Relaxed structures: HfMnAu4

Shear strain was applied to HfMnAu4 between [010] and [100]. The strain is the decrease of the right angle between them, in hundredths of a radian. Indices refer to the conventional cell of the ordered crystal (C2/m). On the tetragonal axes of the simpler crystal in which Mn and Hf aren't told apart, [010] is of the type <100> and [100] is of the type <101>. Only the atoms relaxed in the strained cells.

HfMnAu4 (C2/m), spin-polarized, relaxed in PBEsol:
{"group": "C2/m", "cell": {"a": 9.252, "b": 3.523, "c": 6.757, "beta": 111.09}, "sites": [["Au", "4i", 0.1609, 0.5, 0.3377], ["Au", "4i", 0.1657, 0.5, 0.8263], ["Hf", "2a", 0, 0, 0], ["Mn", "2c", 0, 0, 0.5]]}

HfMnAu4 (C2/m), spin-polarized, relaxed in r2SCAN+rVV10:
{"group": "C2/m", "cell": {"a": 9.315, "b": 3.502, "c": 6.882, "beta": 111.31}, "sites": [["Au", "4i", 0.1617, 0.5, 0.3353], ["Au", "4i", 0.1647, 0.5, 0.8287], ["Hf", "2a", 0, 0, 0], ["Mn", "2c", 0, 0, 0.5]]}

HfMnAu4 (C2/m), spin-polarized, relaxed in HISS:
{"group": "C2/m", "cell": {"a": 9.416, "b": 3.495, "c": 7.006, "beta": 111.39}, "sites": [["Au", "4i", 0.1623, 0.5, 0.3319], ["Au", "4i", 0.1644, 0.5, 0.8323], ["Hf", "2a", 0, 0, 0], ["Mn", "2c", 0, 0, 0.5]]}

HfMnAu4 (C2/m), spin-polarized, relaxed in HSE06:
{"group": "C2/m", "cell": {"a": 9.405, "b": 3.509, "c": 6.99, "beta": 111.36}, "sites": [["Au", "4i", 0.1623, 0.5, 0.3328], ["Au", "4i", 0.1645, 0.5, 0.8313], ["Hf", "2a", 0, 0, 0], ["Mn", "2c", 0, 0, 0.5]]}

HfMnAu4 (C2/m), +1.5% shear strain between [010] and [100], spin-polarized, relaxed in r2SCAN:
{"group": "P-1", "cell": {"a": 3.519, "b": 4.97, "c": 6.934, "alpha": 109.95, "beta": 90.31, "gamma": 109.87}, "sites": [["Au", "2i", 0.3363, 0.6715, 0.1708], ["Au", "2i", 0.3366, 0.6761, 0.6654], ["Hf", "1a", 0, 0, 0], ["Mn", "1b", 0, 0, 0.5]]}

HfMnAu4 (C2/m), +1.5% shear strain between [010] and [100], spin-polarized, relaxed in PBEsol:
{"group": "P-1", "cell": {"a": 3.523, "b": 4.925, "c": 6.757, "alpha": 109.64, "beta": 90.31, "gamma": 110.09}, "sites": [["Au", "2i", 0.3347, 0.6686, 0.1737], ["Au", "2i", 0.3377, 0.6781, 0.6623], ["Hf", "1a", 0, 0, 0], ["Mn", "1b", 0, 0, 0.5]]}

HfMnAu4 (C2/m), +1.5% shear strain between [010] and [100], spin-polarized, relaxed in r2SCAN+rVV10:
{"group": "P-1", "cell": {"a": 3.502, "b": 4.951, "c": 6.882, "alpha": 109.87, "beta": 90.31, "gamma": 109.85}, "sites": [["Au", "2i", 0.3358, 0.6705, 0.1713], ["Au", "2i", 0.3369, 0.6765, 0.6647], ["Hf", "1a", 0, 0, 0], ["Mn", "1b", 0, 0, 0.5]]}

HfMnAu4 (C2/m), +1.5% shear strain between [010] and [100], spin-polarized, relaxed in HISS:
{"group": "P-1", "cell": {"a": 3.496, "b": 4.997, "c": 7.004, "alpha": 109.98, "beta": 90.31, "gamma": 109.61}, "sites": [["Au", "2i", 0.3363, 0.6712, 0.1677], ["Au", "2i", 0.3367, 0.6754, 0.6681], ["Hf", "1a", 0, 0, 0], ["Mn", "1b", 0, 0, 0.5]]}

HfMnAu4 (C2/m), +1.5% shear strain between [010] and [100], spin-polarized, relaxed in HSE06:
{"group": "P-1", "cell": {"a": 3.509, "b": 4.995, "c": 6.99, "alpha": 109.94, "beta": 90.31, "gamma": 109.7}, "sites": [["Au", "2i", 0.3362, 0.6711, 0.1687], ["Au", "2i", 0.3367, 0.6755, 0.6672], ["Hf", "1a", 0, 0, 0], ["Mn", "1b", 0, 0, 0.5]]}

HfMnAu4 (C2/m), +3% shear strain between [010] and [100], spin-polarized, relaxed in r2SCAN:
{"group": "P-1", "cell": {"a": 3.519, "b": 4.946, "c": 6.934, "alpha": 109.94, "beta": 90.62, "gamma": 109.11}, "sites": [["Au", "2i", 0.3353, 0.6761, 0.6654], ["Au", "2i", 0.3368, 0.6715, 0.1709], ["Hf", "1a", 0, 0, 0], ["Mn", "1b", 0, 0, 0.5]]}

HfMnAu4 (C2/m), +3% shear strain between [010] and [100], spin-polarized, relaxed in PBEsol:
{"group": "P-1", "cell": {"a": 3.523, "b": 4.901, "c": 6.757, "alpha": 109.63, "beta": 90.62, "gamma": 109.34}, "sites": [["Au", "2i", 0.335, 0.6687, 0.1737], ["Au", "2i", 0.3364, 0.6781, 0.6623], ["Hf", "1a", 0, 0, 0], ["Mn", "1b", 0, 0, 0.5]]}

HfMnAu4 (C2/m), +3% shear strain between [010] and [100], spin-polarized, relaxed in r2SCAN+rVV10:
{"group": "P-1", "cell": {"a": 3.502, "b": 4.927, "c": 6.882, "alpha": 109.86, "beta": 90.62, "gamma": 109.09}, "sites": [["Au", "2i", 0.3356, 0.6765, 0.6646], ["Au", "2i", 0.3363, 0.6706, 0.1714], ["Hf", "1a", 0, 0, 0], ["Mn", "1b", 0, 0, 0.5]]}

HfMnAu4 (C2/m), +3% shear strain between [010] and [100], spin-polarized, relaxed in HISS:
{"group": "P-1", "cell": {"a": 3.497, "b": 4.973, "c": 7.004, "alpha": 109.97, "beta": 90.62, "gamma": 108.85}, "sites": [["Au", "2i", 0.3357, 0.6755, 0.6681], ["Au", "2i", 0.337, 0.6712, 0.1678], ["Hf", "1a", 0, 0, 0], ["Mn", "1b", 0, 0, 0.5]]}

HfMnAu4 (C2/m), +3% shear strain between [010] and [100], spin-polarized, relaxed in HSE06:
{"group": "P-1", "cell": {"a": 3.509, "b": 4.97, "c": 6.99, "alpha": 109.93, "beta": 90.62, "gamma": 108.94}, "sites": [["Au", "2i", 0.3356, 0.6756, 0.6671], ["Au", "2i", 0.3368, 0.6711, 0.1687], ["Hf", "1a", 0, 0, 0], ["Mn", "1b", 0, 0, 0.5]]}

HfMnAu4 (C2/m), +4.5% shear strain between [010] and [100], spin-polarized, relaxed in r2SCAN:
{"group": "P-1", "cell": {"a": 3.519, "b": 4.922, "c": 6.934, "alpha": 109.93, "beta": 90.93, "gamma": 108.35}, "sites": [["Au", "2i", 0.3339, 0.6761, 0.6653], ["Au", "2i", 0.3374, 0.6715, 0.171], ["Hf", "1a", 0, 0, 0], ["Mn", "1b", 0, 0, 0.5]]}

HfMnAu4 (C2/m), +4.5% shear strain between [010] and [100], spin-polarized, relaxed in PBEsol:
{"group": "P-1", "cell": {"a": 3.523, "b": 4.876, "c": 6.757, "alpha": 109.62, "beta": 90.93, "gamma": 108.58}, "sites": [["Au", "2i", 0.3351, 0.6781, 0.6623], ["Au", "2i", 0.3354, 0.6687, 0.1738], ["Hf", "1a", 0, 0, 0], ["Mn", "1b", 0, 0, 0.5]]}

HfMnAu4 (C2/m), +4.5% shear strain between [010] and [100], spin-polarized, relaxed in r2SCAN+rVV10:
{"group": "P-1", "cell": {"a": 3.502, "b": 4.903, "c": 6.882, "alpha": 109.85, "beta": 90.93, "gamma": 108.33}, "sites": [["Au", "2i", 0.3343, 0.6766, 0.6646], ["Au", "2i", 0.3368, 0.6706, 0.1715], ["Hf", "1a", 0, 0, 0], ["Mn", "1b", 0, 0, 0.5]]}

HfMnAu4 (C2/m), +4.5% shear strain between [010] and [100], spin-polarized, relaxed in HISS:
{"group": "P-1", "cell": {"a": 3.497, "b": 4.949, "c": 7.004, "alpha": 109.96, "beta": 90.93, "gamma": 108.09}, "sites": [["Au", "2i", 0.3346, 0.6755, 0.668], ["Au", "2i", 0.3377, 0.6713, 0.1678], ["Hf", "1a", 0, 0, 0], ["Mn", "1b", 0, 0, 0.5]]}

HfMnAu4 (C2/m), +4.5% shear strain between [010] and [100], spin-polarized, relaxed in HSE06:
{"group": "P-1", "cell": {"a": 3.51, "b": 4.946, "c": 6.99, "alpha": 109.92, "beta": 90.93, "gamma": 108.18}, "sites": [["Au", "2i", 0.3346, 0.6757, 0.667], ["Au", "2i", 0.3374, 0.6711, 0.1688], ["Hf", "1a", 0, 0, 0], ["Mn", "1b", 0, 0, 0.5]]}
